Relaxed structures from a DFT study of interstitial N at the coincidence interface of tetragonal MoSi2(110) with Ta-terminated WC-type TaN(0001)

They can include metastable forms and reference structures, such as a clean host or a free molecule. Learned potentials proposed many of the starting structures, and made any amorphous part.

A periodic cell (Mo24N28Si48Ta36), relaxed in r2SCAN with the first 30 atoms held:
136
Lattice="9.0347 0 0 4.4959 7.8367 0 -0.1181 0.2051 24.6637" pbc="T T T"
Si 6.396 1.415 0.064
Si 6.456 6.654 0.063
N 3.025 5.264 20.648
N 9.002 5.301 20.585
N 1.533 2.676 20.651
N 4.552 2.669 20.668
N 7.564 2.652 20.658
N 6.036 5.262 20.691
N 4.522 7.891 20.704
N 7.547 7.896 20.689
N 10.575 7.888 20.663
Ta 10.449 4.485 22.004
Ta 9.118 1.787 22.111
Ta 3.07 1.867 22.112
Ta 4.491 4.326 22.139
Ta 7.537 4.374 22.051
Ta 9.072 7.039 22.062
Ta 12.073 6.965 22.113
Ta 6.097 1.79 22.206
Ta 6.049 6.993 22.217
Si 8.618 5.545 24.273
Si 1.763 1.58 24.407
Si 4.114 2.877 24.397
Si 8.509 3.006 24.384
Si 4.082 5.661 24.409
Si 10.723 6.897 24.375
Mo 4.014 0.326 24.519
Mo 8.524 0.362 24.508
Mo 10.94 4.186 24.495
Mo 6.291 4.3 24.497
Si 9.833 3.424 2.028
Si 3.033 4.719 2.049
Si 0.773 0.81 2.069
Si 5.269 0.791 2.138
Mo 3.042 2.105 2.083
Mo 7.566 2.131 2.085
Si 5.296 3.43 2.071
Si 7.554 4.727 2.06
Mo 5.273 6.033 2.102
Mo 9.813 6.023 2.058
Si 7.565 7.35 2.14
Si 12.057 7.34 2.077
Mo 8.689 0.178 4.343
Si 1.923 1.494 4.338
Si 4.148 2.78 4.335
Si 8.684 2.785 4.347
Mo 6.425 4.093 4.34
Mo 10.94 4.096 4.337
Si 8.696 5.4 4.332
Si 10.921 6.692 4.328
Mo 4.176 0.169 4.356
Si 6.448 1.492 4.355
Si 4.165 5.403 4.36
Si 6.396 6.695 4.357
Si 0.779 0.842 6.609
Si 5.286 0.841 6.622
Mo 7.563 2.148 6.603
Mo 3.041 2.151 6.607
Si 5.301 3.462 6.589
Si 9.835 3.466 6.611
Si 3.021 4.753 6.618
Si 7.535 4.754 6.593
Mo 5.288 6.073 6.612
Mo 9.808 6.075 6.596
Si 7.552 7.388 6.611
Si 12.084 7.387 6.601
Mo 6.413 4.124 8.839
Si 8.706 5.453 8.812
Si 10.915 6.726 8.831
Mo 4.178 0.227 8.87
Mo 8.713 0.21 8.894
Si 1.935 1.537 8.912
Si 6.435 1.522 8.853
Si 4.161 2.833 8.895
Si 8.687 2.819 8.862
Mo 10.938 4.134 8.868
Si 4.166 5.437 8.896
Si 6.42 6.74 8.888
Si 7.558 4.842 10.88
Si 12.003 7.456 10.987
Mo 7.55 2.202 11.061
Mo 3.045 2.322 11.133
Mo 5.315 6.079 11.115
Mo 9.781 6.086 11.085
Si 0.934 0.794 11.183
Si 5.193 0.801 11.153
Si 5.403 3.498 11.211
Si 9.729 3.51 11.2
Si 3.004 4.886 11.251
Si 7.555 7.432 11.403
N 7.537 0.819 12.651
Ta 5.926 1.859 13.447
Ta 9.142 1.866 13.44
Ta 7.522 4.425 13.411
Ta 4.453 4.372 13.52
Ta 10.616 4.371 13.533
Ta 12.074 6.783 13.459
Ta 3.033 1.633 13.628
Ta 5.976 7.002 13.584
Ta 9.072 7.012 13.568
N 7.541 2.648 14.914
N 6.024 5.248 14.945
N 9.044 5.251 14.939
N 1.542 2.628 14.999
N 4.505 2.636 15.008
N 3.027 5.215 15.025
N 4.524 7.846 14.975
N 7.525 7.816 15.041
N 10.53 7.854 14.97
Ta 7.538 4.375 16.345
Ta 3.028 1.763 16.423
Ta 6.042 1.768 16.363
Ta 9.05 1.767 16.36
Ta 4.53 4.369 16.394
Ta 10.55 4.37 16.382
Ta 6.024 6.987 16.413
Ta 9.04 6.988 16.396
Ta 12.049 6.996 16.369
N 1.517 2.642 17.819
N 4.546 2.643 17.834
N 7.543 2.641 17.796
N 3.026 5.261 17.814
N 6.033 5.256 17.82
N 9.037 5.252 17.796
N 4.518 7.872 17.82
N 7.525 7.866 17.841
N 10.553 7.879 17.811
Ta 9.061 1.782 19.242
Ta 7.537 4.396 19.218
Ta 10.547 4.399 19.219
Ta 9.038 7.015 19.233
Ta 12.058 7.005 19.245
Ta 3.034 1.782 19.265
Ta 6.055 1.782 19.258
Ta 4.534 4.397 19.259
Ta 6.029 7.008 19.281

A periodic cell (Mo24N28Si48Ta36), relaxed in r2SCAN with the first 30 atoms held:
136
Lattice="9.0347 0 0 4.4959 7.8367 0 -0.1181 0.2051 24.6637" pbc="T T T"
Si 6.396 1.415 0.064
Si 6.456 6.654 0.063
N 3.025 5.264 20.648
N 9.002 5.301 20.585
N 1.533 2.676 20.651
N 4.552 2.669 20.668
N 7.564 2.652 20.658
N 6.036 5.262 20.691
N 4.522 7.891 20.704
N 7.547 7.896 20.689
N 10.575 7.888 20.663
Ta 10.449 4.485 22.004
Ta 9.118 1.787 22.111
Ta 3.07 1.867 22.112
Ta 4.491 4.326 22.139
Ta 7.537 4.374 22.051
Ta 9.072 7.039 22.062
Ta 12.073 6.965 22.113
Ta 6.097 1.79 22.206
Ta 6.049 6.993 22.217
Si 8.618 5.545 24.273
Si 1.763 1.58 24.407
Si 4.114 2.877 24.397
Si 8.509 3.006 24.384
Si 4.082 5.661 24.409
Si 10.723 6.897 24.375
Mo 4.014 0.326 24.519
Mo 8.524 0.362 24.508
Mo 10.94 4.186 24.495
Mo 6.291 4.3 24.497
Si 9.844 3.378 2.021
Si 3.044 4.673 2.045
Si 5.279 0.744 2.134
Si 0.782 0.766 2.066
Mo 3.052 2.059 2.08
Mo 7.576 2.087 2.084
Si 5.305 3.386 2.066
Si 7.564 4.683 2.056
Mo 5.284 5.988 2.098
Mo 9.823 5.978 2.052
Si 7.577 7.304 2.137
Si 12.066 7.296 2.067
Mo 8.71 0.091 4.335
Si 1.946 1.409 4.329
Si 6.467 1.405 4.344
Si 4.168 2.694 4.331
Si 8.703 2.699 4.343
Mo 6.445 4.007 4.332
Mo 10.96 4.01 4.329
Si 4.186 5.317 4.348
Si 8.715 5.314 4.32
Si 10.94 6.605 4.317
Mo 4.197 0.082 4.352
Si 6.418 6.609 4.351
Si 0.815 0.715 6.584
Si 5.314 0.716 6.613
Mo 3.074 2.026 6.604
Mo 7.589 2.023 6.593
Si 5.334 3.334 6.582
Si 9.867 3.335 6.6
Si 3.05 4.623 6.594
Si 7.564 4.628 6.581
Mo 5.319 5.943 6.6
Mo 9.833 5.945 6.583
Si 7.583 7.265 6.617
Si 12.108 7.258 6.581
Si 8.718 2.631 8.831
Mo 6.46 3.958 8.836
Si 8.74 5.28 8.799
Si 10.941 6.553 8.792
Mo 13.237 7.874 8.834
Si 1.962 1.365 8.931
Si 6.477 1.351 8.863
Si 4.213 2.663 8.89
Mo 10.978 3.959 8.866
Si 4.212 5.263 8.865
Si 6.451 6.576 8.878
Mo 8.707 7.885 8.887
Si 7.595 4.642 10.892
Si 12.052 7.203 10.865
Mo 3.191 2.023 11.092
Mo 7.619 1.974 11.077
Si 9.758 3.352 11.081
Mo 5.347 5.88 11.111
Mo 9.822 5.892 11.08
Si 0.733 0.568 11.229
Si 5.375 0.611 11.204
Si 5.446 3.298 11.22
Si 3.064 4.728 11.223
Si 7.594 7.216 11.263
N 1.606 2.72 12.468
Ta 7.509 4.455 13.412
Ta 12.075 7.1 13.407
Ta 5.965 1.831 13.498
Ta 4.477 4.425 13.49
Ta 6.021 7.062 13.543
Ta 9.036 7.133 13.526
Ta 9.045 1.848 13.567
Ta 10.582 4.479 13.559
Ta 2.963 1.831 13.695
N 7.519 2.701 14.934
N 6.004 5.325 14.938
N 9.044 5.332 14.937
N 4.515 2.702 15.004
N 3.017 5.32 14.961
N 4.509 7.936 14.969
N 7.522 7.91 15.028
N 10.537 7.948 14.96
N 1.49 2.716 15.061
Ta 7.529 4.44 16.346
Ta 3.023 1.821 16.445
Ta 6.035 1.829 16.382
Ta 9.039 1.827 16.403
Ta 4.523 4.439 16.379
Ta 10.541 4.448 16.392
Ta 6.02 7.046 16.399
Ta 9.034 7.047 16.383
Ta 12.047 7.056 16.361
N 1.514 2.686 17.835
N 4.543 2.689 17.838
N 7.535 2.688 17.813
N 3.024 5.308 17.808
N 6.028 5.302 17.813
N 9.029 5.301 17.796
N 4.515 7.905 17.825
N 7.521 7.903 17.84
N 10.549 7.915 17.811
Ta 7.533 4.421 19.219
Ta 10.546 4.423 19.222
Ta 9.036 7.036 19.232
Ta 12.056 7.027 19.245
Ta 3.033 1.803 19.271
Ta 6.052 1.803 19.264
Ta 9.059 1.803 19.254
Ta 4.532 4.42 19.256
Ta 6.027 7.029 19.279

A periodic cell (Mo24N28Si48Ta36), relaxed in r2SCAN with the first 30 atoms held:
136
Lattice="9.0347 0 0 4.4959 7.8367 0 -0.1181 0.2051 24.6637" pbc="T T T"
Si 6.396 1.415 0.064
Si 6.456 6.654 0.063
N 3.025 5.264 20.648
N 9.002 5.301 20.585
N 1.533 2.676 20.651
N 4.552 2.669 20.668
N 7.564 2.652 20.658
N 6.036 5.262 20.691
N 4.522 7.891 20.704
N 7.547 7.896 20.689
N 10.575 7.888 20.663
Ta 10.449 4.485 22.004
Ta 9.118 1.787 22.111
Ta 3.07 1.867 22.112
Ta 4.491 4.326 22.139
Ta 7.537 4.374 22.051
Ta 9.072 7.039 22.062
Ta 12.073 6.965 22.113
Ta 6.097 1.79 22.206
Ta 6.049 6.993 22.217
Si 8.618 5.545 24.273
Si 1.763 1.58 24.407
Si 4.114 2.877 24.397
Si 8.509 3.006 24.384
Si 4.082 5.661 24.409
Si 10.723 6.897 24.375
Mo 4.014 0.326 24.519
Mo 8.524 0.362 24.508
Mo 10.94 4.186 24.495
Mo 6.291 4.3 24.497
Si 9.832 3.38 2.021
Si 3.032 4.674 2.046
Si 5.268 0.746 2.133
Si 0.77 0.768 2.066
Mo 3.04 2.061 2.08
Mo 7.565 2.088 2.086
Si 5.293 3.388 2.064
Si 7.551 4.684 2.057
Mo 5.272 5.99 2.097
Mo 9.81 5.979 2.052
Si 7.565 7.306 2.136
Si 12.054 7.298 2.065
Mo 4.175 0.085 4.35
Mo 8.688 0.094 4.335
Si 1.925 1.413 4.328
Si 6.446 1.41 4.344
Si 4.145 2.697 4.332
Si 8.68 2.702 4.345
Mo 6.42 4.011 4.333
Mo 10.937 4.012 4.331
Si 4.16 5.318 4.344
Si 8.692 5.316 4.319
Si 6.395 6.612 4.349
Si 10.918 6.607 4.316
Si 0.779 0.725 6.582
Si 5.286 0.723 6.601
Mo 3.041 2.027 6.606
Mo 7.556 2.031 6.598
Si 5.297 3.339 6.586
Si 9.832 3.338 6.605
Si 3.014 4.623 6.604
Si 7.529 4.629 6.581
Mo 5.283 5.946 6.594
Mo 9.8 5.95 6.584
Si 7.554 7.27 6.607
Si 12.074 7.265 6.576
Mo 6.41 3.958 8.844
Si 8.701 5.285 8.796
Si 6.387 6.583 8.826
Si 10.903 6.562 8.79
Mo 13.191 7.89 8.828
Si 1.922 1.36 8.926
Si 6.432 1.364 8.865
Si 4.157 2.659 8.92
Si 8.684 2.651 8.87
Mo 10.94 3.962 8.875
Si 4.164 5.271 8.86
Mo 8.663 7.896 8.878
Si 7.582 4.589 10.89
Si 12.044 7.17 10.863
Si 7.569 7.079 11.047
Mo 7.557 1.983 11.101
Mo 3.032 2.062 11.146
Mo 5.314 5.892 11.078
Mo 9.805 5.878 11.061
Si 0.676 0.602 11.211
Si 5.421 0.578 11.226
Si 5.374 3.31 11.227
Si 9.776 3.326 11.225
Si 3.014 4.66 11.212
N 3.059 0.235 12.482
Ta 7.544 4.461 13.409
Ta 12.097 7.093 13.405
Ta 6.019 1.86 13.507
Ta 9.081 1.87 13.514
Ta 4.469 4.43 13.497
Ta 10.633 4.428 13.515
Ta 6.024 7.101 13.565
Ta 9.076 7.111 13.55
Ta 3.05 1.807 13.731
N 7.557 2.688 14.933
N 6.032 5.319 14.93
N 9.068 5.325 14.928
N 1.529 2.714 15.018
N 4.553 2.717 15.023
N 3.042 5.322 14.961
N 4.534 7.936 14.966
N 10.56 7.938 14.961
N 7.54 7.904 15.073
Ta 7.551 4.439 16.342
Ta 6.057 1.829 16.386
Ta 9.061 1.83 16.385
Ta 4.545 4.444 16.384
Ta 10.559 4.445 16.374
Ta 6.035 7.044 16.41
Ta 9.054 7.045 16.395
Ta 12.063 7.056 16.359
Ta 3.041 1.827 16.459
N 1.522 2.689 17.829
N 4.559 2.69 17.843
N 7.552 2.687 17.808
N 3.034 5.308 17.804
N 6.043 5.3 17.817
N 9.045 5.297 17.794
N 4.526 7.909 17.823
N 7.534 7.903 17.847
N 10.563 7.917 17.815
Ta 7.54 4.42 19.218
Ta 10.552 4.423 19.218
Ta 9.043 7.036 19.235
Ta 12.063 7.027 19.245
Ta 3.039 1.804 19.274
Ta 6.059 1.803 19.266
Ta 9.065 1.804 19.25
Ta 4.538 4.421 19.258
Ta 6.034 7.03 19.282

A periodic cell (Mo24N28Si48Ta36), relaxed in r2SCAN with the first 30 atoms held:
136
Lattice="9.0347 0 0 4.4959 7.8367 0 -0.1181 0.2051 24.6637" pbc="T T T"
Si 6.396 1.415 0.064
Si 6.456 6.654 0.063
N 3.025 5.264 20.648
N 9.002 5.301 20.585
N 1.533 2.676 20.651
N 4.552 2.669 20.668
N 7.564 2.652 20.658
N 6.036 5.262 20.691
N 4.522 7.891 20.704
N 7.547 7.896 20.689
N 10.575 7.888 20.663
Ta 10.449 4.485 22.004
Ta 9.118 1.787 22.111
Ta 3.07 1.867 22.112
Ta 4.491 4.326 22.139
Ta 7.537 4.374 22.051
Ta 9.072 7.039 22.062
Ta 12.073 6.965 22.113
Ta 6.097 1.79 22.206
Ta 6.049 6.993 22.217
Si 8.618 5.545 24.273
Si 1.763 1.58 24.407
Si 4.114 2.877 24.397
Si 8.509 3.006 24.384
Si 4.082 5.661 24.409
Si 10.723 6.897 24.375
Mo 4.014 0.326 24.519
Mo 8.524 0.362 24.508
Mo 10.94 4.186 24.495
Mo 6.291 4.3 24.497
Si 9.797 3.414 2.02
Si 2.996 4.709 2.049
Mo 9.775 6.011 2.05
Si 0.736 0.801 2.067
Si 5.233 0.782 2.132
Mo 3.004 2.093 2.077
Mo 7.531 2.121 2.085
Si 5.259 3.42 2.062
Si 7.517 4.716 2.061
Mo 5.237 6.024 2.092
Si 7.528 7.341 2.138
Si 12.019 7.33 2.067
Mo 4.108 0.152 4.346
Mo 8.62 0.157 4.332
Si 1.855 1.476 4.323
Si 6.379 1.475 4.348
Si 4.08 2.763 4.33
Si 8.612 2.767 4.348
Mo 6.354 4.077 4.329
Mo 10.869 4.076 4.326
Si 4.094 5.384 4.343
Si 8.624 5.381 4.323
Si 6.329 6.678 4.35
Si 10.85 6.673 4.32
Si 0.679 0.819 6.585
Si 5.187 0.815 6.611
Mo 2.942 2.12 6.591
Mo 7.456 2.126 6.593
Si 5.205 3.436 6.585
Si 9.725 3.435 6.605
Si 2.913 4.724 6.595
Si 7.433 4.723 6.588
Mo 5.19 6.041 6.591
Mo 9.698 6.047 6.583
Si 7.455 7.362 6.607
Si 11.977 7.36 6.584
Mo 8.567 0.193 8.831
Mo 10.801 4.1 8.831
Si 4.024 5.397 8.833
Si 8.569 5.412 8.815
Si 6.288 6.71 8.843
Si 10.777 6.686 8.807
Mo 4.041 0.187 8.873
Si 1.779 1.502 8.888
Si 6.302 1.481 8.866
Si 4.011 2.792 8.859
Si 8.549 2.785 8.889
Mo 6.287 4.079 8.857
Si 11.885 7.362 10.891
Si 7.386 4.804 10.955
Mo 5.106 6.073 10.986
Mo 7.406 2.112 11.111
Mo 2.821 2.257 11.095
Si 5.146 3.26 11.089
Mo 9.639 6.025 11.087
Si 0.641 0.728 11.193
Si 2.896 4.829 11.206
Si 5.155 0.749 11.313
Si 9.598 3.468 11.252
Si 7.476 7.496 11.267
N 6.248 5.256 12.476
Ta 12.125 7.027 13.421
Ta 6.131 1.833 13.543
Ta 9.205 1.805 13.506
Ta 4.632 4.415 13.482
Ta 7.725 4.364 13.508
Ta 10.707 4.402 13.518
Ta 3.163 1.685 13.594
Ta 6.105 6.988 13.57
Ta 9.128 7.032 13.559
N 3.106 5.269 14.948
N 1.626 2.651 14.964
N 4.604 2.684 14.994
N 7.635 2.654 14.958
N 6.098 5.272 15.022
N 9.134 5.273 14.967
N 7.583 7.847 15.037
N 4.591 7.899 14.961
N 10.625 7.897 14.971
Ta 3.094 1.785 16.406
Ta 6.1 1.79 16.393
Ta 9.119 1.786 16.377
Ta 4.592 4.403 16.389
Ta 7.607 4.396 16.385
Ta 10.621 4.4 16.366
Ta 6.082 7.009 16.418
Ta 9.101 7.012 16.396
Ta 12.117 7.017 16.363
N 1.568 2.658 17.814
N 4.585 2.66 17.835
N 7.589 2.654 17.818
N 3.071 5.279 17.807
N 6.071 5.276 17.831
N 9.089 5.273 17.802
N 4.562 7.883 17.825
N 7.569 7.885 17.84
N 10.596 7.89 17.819
Ta 9.085 1.79 19.248
Ta 7.559 4.405 19.227
Ta 10.573 4.407 19.216
Ta 9.062 7.023 19.235
Ta 12.081 7.013 19.245
Ta 3.056 1.791 19.262
Ta 6.076 1.789 19.267
Ta 4.554 4.405 19.259
Ta 6.052 7.017 19.284

A periodic cell (Mo24N28Si48Ta36), relaxed in r2SCAN with the first 30 atoms held:
136
Lattice="9.0347 0 0 4.4959 7.8367 0 -0.1181 0.2051 24.6637" pbc="T T T"
Si 6.396 1.415 0.064
Si 6.456 6.654 0.063
N 3.025 5.264 20.648
N 9.002 5.301 20.585
N 1.533 2.676 20.651
N 4.552 2.669 20.668
N 7.564 2.652 20.658
N 6.036 5.262 20.691
N 4.522 7.891 20.704
N 7.547 7.896 20.689
N 10.575 7.888 20.663
Ta 10.449 4.485 22.004
Ta 9.118 1.787 22.111
Ta 3.07 1.867 22.112
Ta 4.491 4.326 22.139
Ta 7.537 4.374 22.051
Ta 9.072 7.039 22.062
Ta 12.073 6.965 22.113
Ta 6.097 1.79 22.206
Ta 6.049 6.993 22.217
Si 8.618 5.545 24.273
Si 1.763 1.58 24.407
Si 4.114 2.877 24.397
Si 8.509 3.006 24.384
Si 4.082 5.661 24.409
Si 10.723 6.897 24.375
Mo 4.014 0.326 24.519
Mo 8.524 0.362 24.508
Mo 10.94 4.186 24.495
Mo 6.291 4.3 24.497
Si 9.81 3.428 2.022
Si 3.01 4.723 2.046
Si 0.75 0.814 2.064
Si 5.246 0.795 2.132
Mo 3.019 2.108 2.077
Mo 7.544 2.135 2.082
Si 5.273 3.434 2.063
Si 7.531 4.73 2.058
Mo 5.25 6.037 2.094
Mo 9.789 6.025 2.051
Si 12.033 7.343 2.069
Si 7.541 7.354 2.136
Mo 4.132 0.177 4.346
Mo 8.644 0.185 4.33
Si 1.881 1.503 4.325
Si 6.403 1.5 4.346
Si 4.108 2.79 4.322
Si 8.639 2.793 4.342
Mo 6.381 4.102 4.33
Mo 10.897 4.103 4.328
Si 4.121 5.41 4.349
Si 8.651 5.407 4.321
Si 6.352 6.703 4.35
Si 10.876 6.697 4.318
Si 0.711 0.853 6.58
Si 5.221 0.851 6.611
Mo 2.979 2.164 6.589
Mo 7.496 2.159 6.592
Si 5.24 3.475 6.581
Si 9.77 3.478 6.6
Si 2.961 4.765 6.609
Si 7.473 4.765 6.584
Mo 5.226 6.086 6.596
Mo 9.739 6.084 6.581
Si 7.49 7.397 6.604
Si 12.012 7.394 6.574
Mo 8.618 0.217 8.848
Si 6.328 1.534 8.846
Si 1.869 1.558 8.828
Mo 6.335 4.142 8.828
Mo 10.865 4.153 8.85
Si 8.623 5.462 8.817
Si 10.824 6.726 8.802
Mo 4.089 0.236 8.856
Si 4.081 2.844 8.888
Si 8.599 2.845 8.858
Si 4.098 5.451 8.89
Si 6.336 6.761 8.866
Si 7.452 4.881 10.896
Si 11.785 7.522 10.899
Si 0.706 0.946 10.966
Mo 7.419 2.205 11.024
Mo 2.884 2.316 11.1
Mo 5.263 6.128 11.12
Mo 9.701 6.09 11.093
Si 5.285 3.49 11.158
Si 9.611 3.511 11.238
Si 5.11 0.851 11.263
Si 2.933 4.9 11.252
Si 7.487 7.49 11.373
N 4.74 7.784 12.447
Ta 7.582 4.38 13.41
Ta 9.159 1.742 13.491
Ta 6.106 1.802 13.506
Ta 10.649 4.343 13.515
Ta 4.458 4.353 13.491
Ta 12.125 6.982 13.455
Ta 3.116 1.652 13.601
Ta 9.111 7.004 13.566
Ta 6.108 6.956 13.677
N 7.613 2.624 14.913
N 9.087 5.247 14.943
N 1.572 2.617 14.974
N 4.572 2.64 14.986
N 6.07 5.223 14.975
N 3.054 5.254 14.952
N 4.565 7.859 15.029
N 10.605 7.864 14.97
N 7.58 7.82 15.063
Ta 3.067 1.76 16.413
Ta 6.08 1.767 16.382
Ta 9.091 1.768 16.386
Ta 4.565 4.375 16.377
Ta 7.576 4.373 16.353
Ta 10.58 4.374 16.362
Ta 6.062 6.983 16.447
Ta 9.082 6.986 16.4
Ta 12.087 6.997 16.381
N 1.548 2.643 17.816
N 4.57 2.644 17.829
N 7.57 2.642 17.809
N 6.056 5.249 17.826
N 3.051 5.26 17.806
N 9.064 5.251 17.794
N 4.543 7.872 17.837
N 7.555 7.871 17.849
N 10.578 7.878 17.821
Ta 7.55 4.395 19.221
Ta 10.563 4.398 19.215
Ta 9.053 7.015 19.236
Ta 3.048 1.783 19.264
Ta 6.068 1.782 19.263
Ta 9.075 1.783 19.251
Ta 4.545 4.397 19.256
Ta 6.043 7.009 19.29
Ta 12.071 7.005 19.25

A periodic cell (Mo24N28Si48Ta36), relaxed in r2SCAN with the first 30 atoms held:
136
Lattice="9.0347 0 0 4.4959 7.8367 0 -0.1181 0.2051 24.6637" pbc="T T T"
Si 6.396 1.415 0.064
Si 6.456 6.654 0.063
N 3.025 5.264 20.648
N 9.002 5.301 20.585
N 1.533 2.676 20.651
N 4.552 2.669 20.668
N 7.564 2.652 20.658
N 6.036 5.262 20.691
N 4.522 7.891 20.704
N 7.547 7.896 20.689
N 10.575 7.888 20.663
Ta 10.449 4.485 22.004
Ta 9.118 1.787 22.111
Ta 3.07 1.867 22.112
Ta 4.491 4.326 22.139
Ta 7.537 4.374 22.051
Ta 9.072 7.039 22.062
Ta 12.073 6.965 22.113
Ta 6.097 1.79 22.206
Ta 6.049 6.993 22.217
Si 8.618 5.545 24.273
Si 1.763 1.58 24.407
Si 4.114 2.877 24.397
Si 8.509 3.006 24.384
Si 4.082 5.661 24.409
Si 10.723 6.897 24.375
Mo 4.014 0.326 24.519
Mo 8.524 0.362 24.508
Mo 10.94 4.186 24.495
Mo 6.291 4.3 24.497
Si 9.861 3.407 2.022
Si 3.063 4.703 2.04
Mo 9.842 6.007 2.048
Si 0.802 0.796 2.062
Si 5.298 0.774 2.135
Mo 3.073 2.09 2.075
Mo 7.594 2.116 2.076
Si 5.325 3.416 2.068
Si 7.583 4.713 2.052
Mo 5.301 6.017 2.097
Si 7.594 7.333 2.134
Si 12.085 7.325 2.071
Mo 4.232 0.138 4.344
Mo 8.746 0.149 4.327
Si 1.981 1.465 4.325
Si 6.503 1.463 4.343
Si 4.207 2.752 4.325
Si 8.738 2.756 4.337
Mo 6.48 4.064 4.327
Mo 10.996 4.067 4.321
Si 4.223 5.374 4.348
Si 8.748 5.37 4.317
Si 6.454 6.666 4.348
Si 10.976 6.662 4.313
Si 0.865 0.801 6.577
Si 5.369 0.802 6.604
Mo 3.125 2.108 6.584
Mo 7.644 2.104 6.587
Si 5.387 3.42 6.594
Si 9.916 3.42 6.592
Si 3.106 4.708 6.586
Si 7.614 4.712 6.579
Mo 5.37 6.033 6.594
Mo 9.885 6.03 6.568
Si 7.635 7.348 6.611
Si 12.166 7.348 6.577
Si 11.027 6.676 8.746
Mo 8.816 0.157 8.848
Si 8.777 2.755 8.83
Mo 6.518 4.065 8.831
Mo 11.046 4.076 8.828
Si 8.793 5.392 8.796
Mo 4.281 0.169 8.859
Si 2.038 1.472 8.893
Si 6.532 1.47 8.876
Si 4.272 2.774 8.874
Si 4.28 5.371 8.874
Si 6.52 6.683 8.875
Si 12.138 7.33 10.877
Si 9.953 3.3 11.049
Si 7.715 4.748 10.958
Mo 9.914 6.026 10.975
Mo 7.689 2.111 11.086
Mo 3.215 2.239 11.094
Mo 5.438 5.998 11.107
Si 5.416 0.683 11.217
Si 5.514 3.424 11.224
Si 3.083 4.818 11.225
Si 0.912 0.749 11.295
Si 7.605 7.465 11.27
N 8.874 5.253 12.537
Ta 12.038 6.997 13.417
Ta 5.902 1.795 13.502
Ta 8.962 1.815 13.535
Ta 7.368 4.348 13.51
Ta 4.392 4.388 13.492
Ta 10.47 4.39 13.507
Ta 2.922 1.671 13.606
Ta 5.941 7.003 13.577
Ta 8.992 6.989 13.575
N 2.972 5.252 14.945
N 4.446 2.638 14.964
N 7.472 2.641 14.963
N 1.471 2.661 14.992
N 5.957 5.26 14.974
N 8.999 5.261 15.04
N 7.495 7.835 15.037
N 4.454 7.876 14.975
N 10.488 7.892 14.962
Ta 2.983 1.774 16.409
Ta 5.994 1.777 16.38
Ta 9.011 1.779 16.39
Ta 4.48 4.388 16.375
Ta 7.489 4.387 16.39
Ta 10.506 4.392 16.383
Ta 5.983 7 16.412
Ta 9.002 7 16.411
Ta 12.004 7.007 16.363
N 7.512 2.646 17.819
N 1.491 2.651 17.823
N 4.511 2.653 17.827
N 2.994 5.273 17.806
N 5.996 5.269 17.826
N 9.011 5.264 17.813
N 4.489 7.877 17.826
N 7.494 7.877 17.843
N 10.524 7.885 17.819
Ta 7.519 4.402 19.231
Ta 10.533 4.403 19.221
Ta 9.021 7.02 19.239
Ta 12.042 7.009 19.245
Ta 3.018 1.787 19.263
Ta 6.038 1.786 19.264
Ta 9.046 1.786 19.252
Ta 4.516 4.402 19.256
Ta 6.014 7.013 19.283
